Relaxed structures: I4/mmm Ba2HfS4(001) on R-3 MgTiO3(10-14)

3 cells of Ba2HfS4(001) on 2 of MgTiO3(10-14), with [010] along [1-210]; the film is strained by +2.5% and +0.5% in the plane and −0.6% along its normal. The learned potential PET-MAD placed the film on the substrate, for up to three pairs of terminations. DFT then relaxed up to 6 Å on each side of the interface, with the rest of the substrate held and the rest of the film rigid, and the same atoms of each slab alone.

The interface (18 Ba, 9 Hf, 28 Mg, 84 O, 36 S and 28 Ti atoms), relaxed in r2SCAN+rVV10:
203
Lattice="5.0446 0 0 0 14.8465 0 0 0 56" pbc="T T F"
O 1.511 0.132 7.496
O 1.511 7.556 7.496
O 4.233 1.174 8.145
O 4.233 8.598 8.145
O 0.624 4.9 8.17
O 0.624 12.323 8.17
Ti 0.158 6.671 8.472
Ti 0.158 14.094 8.472
Mg 0.089 2.909 8.614
Mg 0.089 10.332 8.614
Ti 2.603 0.723 8.793
Ti 2.603 8.147 8.793
Mg 2.415 4.56 9.057
O 3.389 6.304 9.11
Mg 2.415 11.983 9.057
O 3.389 13.728 9.11
O 1.931 2.525 9.168
O 1.931 9.949 9.168
O 1.003 7.198 9.994
O 1.003 14.621 9.994
O 4.057 3.638 10.137
O 4.057 11.061 10.137
O 3.237 0.958 10.87
O 1.683 4.57 10.94
O 3.237 8.381 10.87
O 1.683 11.993 10.94
Ti 2.542 2.631 11.179
Mg 2.542 6.423 11.186
Ti 2.542 10.054 11.179
Mg 2.542 13.847 11.186
Mg 0.012 0.454 11.63
Ti 0.001 4.191 11.633
Mg 0.012 7.877 11.63
Ti 0.001 11.615 11.633
O 0.852 2.289 11.897
O 0.852 9.712 11.897
O 4.348 5.884 11.957
O 4.348 13.307 11.957
O 3.515 3.225 12.669
O 3.515 10.649 12.669
O 1.538 7.025 12.851
O 1.538 14.448 12.851
O 4.203 0.549 13.599
O 0.697 4.377 13.586
O 4.203 7.972 13.599
O 0.697 11.8 13.586
Mg 0 2.377 13.901
Ti 0 6.082 13.91
Mg 0 9.8 13.901
Ti 0 13.505 13.91
Ti 2.522 0.181 14.331
Mg 2.522 3.886 14.34
Ti 2.522 7.605 14.331
Mg 2.522 11.309 14.34
O 3.364 5.715 14.642
O 3.364 13.138 14.642
O 1.826 1.886 14.655
O 1.826 9.309 14.655
O 0.984 6.661 15.39
O 0.984 14.084 15.39
O 4.061 3.03 15.559
O 4.061 10.453 15.559
O 3.219 0.382 16.294
O 1.681 3.977 16.307
O 3.219 7.805 16.294
O 1.681 11.4 16.307
Ti 2.522 2.087 16.618
Mg 2.522 5.805 16.609
Ti 2.522 9.51 16.618
Mg 2.522 13.228 16.609
Ti 0 3.61 17.039
Mg 0 7.314 17.048
Ti 0 11.033 17.039
Mg 0 14.738 17.048
O 0.842 1.719 17.35
O 4.348 5.314 17.363
O 0.842 9.143 17.35
O 4.348 12.737 17.363
O 3.506 2.666 18.098
O 3.506 10.089 18.098
O 1.538 6.458 18.267
O 1.538 13.881 18.267
O 0.697 3.81 19.002
O 4.203 7.405 19.015
O 0.697 11.233 19.002
O 4.203 14.828 19.015
Mg 0 1.81 19.317
Ti 0 5.515 19.326
Mg 0 9.233 19.317
Ti 0 12.938 19.326
Ti 2.522 7.038 19.747
Ti 2.522 14.461 19.747
Mg 2.522 3.319 19.756
Mg 2.522 10.742 19.756
O 1.826 1.319 20.071
O 3.364 5.147 20.058
O 1.826 8.742 20.071
O 3.364 12.571 20.058
O 0.987 6.092 20.78
O 0.987 13.507 20.804
O 4.045 2.45 21.008
O 4.059 9.898 21.01
O 1.668 3.392 21.745
O 3.211 7.247 21.693
O 3.219 14.659 21.725
O 1.674 10.843 21.766
Mg 2.525 5.216 21.979
Ti 2.527 8.947 22.035
Ti 2.527 1.499 22.064
Mg 2.504 12.681 22.094
Mg 5.026 6.747 22.411
Ti 5.043 3.038 22.466
Ti 0.005 10.477 22.493
Mg 5.04 14.117 22.46
O 0.816 1.12 22.723
O 4.351 4.732 22.727
O 0.831 8.577 22.716
O 4.346 12.172 22.799
O 1.492 5.911 23.537
O 3.49 9.484 23.548
O 3.458 2.065 23.583
O 1.517 13.384 23.757
O 4.173 6.849 24.424
O 0.608 3.179 24.47
O 0.63 10.598 24.515
Mg 0.042 1.138 24.578
Mg 0.03 8.601 24.628
O 4.101 14.239 24.572
Ti 4.958 4.963 24.707
Ti 4.913 12.387 24.805
Ti 2.389 6.449 25
Mg 2.467 10.082 25.198
Mg 2.434 2.824 25.259
O 3.304 4.64 25.287
O 1.76 8.11 25.433
Ti 2.36 13.895 25.358
O 3.337 11.879 25.5
O 1.711 0.796 25.627
O 1.02 5.527 26.051
O 0.937 12.897 26.2
S 3.514 9.042 27.746
S 3.288 3.272 27.842
S 3.346 13.984 27.916
Ba 0.85 1.243 28.273
Ba 0.72 6.621 28.252
Ba 0.66 11.46 28.271
S 3.269 6.381 30.221
Hf 3.291 3.834 30.283
S 0.764 3.95 30.307
S 0.798 8.898 30.435
Hf 3.311 8.882 30.385
S 3.257 11.336 30.399
Hf 3.294 13.825 30.416
S 0.769 13.772 30.457
S 3.282 1.404 30.636
Ba 0.783 1.412 32.595
Ba 0.783 6.361 32.595
Ba 0.783 11.309 32.595
S 3.305 3.887 32.929
S 3.305 8.836 32.929
S 3.305 13.784 32.929
S 0.783 1.412 35.666
S 0.783 6.361 35.666
S 0.783 11.31 35.666
Ba 3.305 3.886 36
Ba 3.305 8.835 36
Ba 3.305 13.784 36
Hf 0.783 1.412 38.208
S 3.305 1.411 38.208
S 0.782 3.886 38.208
Hf 0.783 6.361 38.208
S 3.305 6.36 38.208
S 0.782 8.835 38.208
Hf 0.783 11.31 38.208
S 3.305 11.309 38.208
S 0.782 13.784 38.208
Ba 3.305 3.886 40.416
Ba 3.305 8.835 40.416
Ba 3.305 13.784 40.416
S 0.783 1.412 40.75
S 0.783 6.361 40.75
S 0.783 11.31 40.75
S 3.305 3.886 43.487
S 3.305 8.835 43.487
S 3.305 13.784 43.487
Ba 0.783 1.411 43.821
Ba 0.783 6.36 43.821
Ba 0.783 11.309 43.821
S 3.31 1.411 46.021
S 0.784 3.885 46.03
S 3.31 6.359 46.021
S 0.784 8.834 46.03
S 3.31 11.308 46.021
S 0.784 13.782 46.03
Hf 3.307 3.885 46.067
Hf 3.307 8.834 46.067
Hf 3.307 13.782 46.067
Ba 0.788 1.411 48.13
Ba 0.788 6.36 48.13
Ba 0.788 11.309 48.13
S 3.3 3.883 48.568
S 3.3 8.831 48.568
S 3.3 13.78 48.568

The strained slab of I4/mmm Ba2HfS4(001) alone (18 Ba, 9 Hf and 36 S atoms), relaxed in r2SCAN+rVV10:
63
Lattice="5.0446 0 0 0 14.8465 0 0 0 34.56" pbc="T T F"
S 3.24 3.924 6.91
S 3.24 8.873 6.91
S 3.24 13.822 6.91
Ba 0.72 1.45 7.328
Ba 0.72 6.399 7.328
Ba 0.719 11.348 7.328
Hf 3.24 3.924 9.418
Hf 3.24 8.873 9.418
Hf 3.24 13.822 9.418
S 3.243 1.45 9.46
S 0.719 3.924 9.451
S 3.243 6.399 9.46
S 0.719 8.873 9.451
S 3.243 11.348 9.46
S 0.719 13.822 9.451
Ba 0.718 1.45 11.667
Ba 0.718 6.399 11.667
Ba 0.718 11.348 11.667
S 3.241 3.925 12.001
S 3.241 8.874 12.001
S 3.241 13.823 12.001
S 0.719 1.451 14.737
S 0.719 6.399 14.737
S 0.719 11.348 14.737
Ba 3.24 3.924 15.071
Ba 3.24 8.873 15.071
Ba 3.24 13.822 15.071
S 3.241 1.45 17.28
Hf 0.719 1.451 17.279
S 0.718 3.925 17.28
Hf 0.719 6.4 17.279
S 3.241 6.399 17.28
S 0.718 8.874 17.28
Hf 0.719 11.348 17.279
S 3.241 11.348 17.28
S 0.718 13.823 17.28
Ba 3.241 3.925 19.488
Ba 3.241 8.874 19.488
Ba 3.241 13.822 19.488
S 0.718 1.451 19.822
S 0.718 6.4 19.822
S 0.718 11.348 19.822
S 3.241 3.925 22.558
S 3.241 8.874 22.558
S 3.241 13.823 22.558
Ba 0.718 1.45 22.893
Ba 0.718 6.399 22.893
Ba 0.718 11.348 22.893
S 3.246 1.449 25.093
S 0.72 3.923 25.102
Hf 3.243 3.923 25.139
S 3.246 6.398 25.093
S 0.72 8.872 25.102
Hf 3.243 8.872 25.139
S 3.246 11.347 25.093
S 0.72 13.821 25.102
Hf 3.243 13.821 25.139
Ba 0.724 1.449 27.201
Ba 0.724 6.398 27.201
Ba 0.724 11.347 27.201
S 3.236 3.921 27.64
S 3.236 8.87 27.64
S 3.236 13.819 27.64
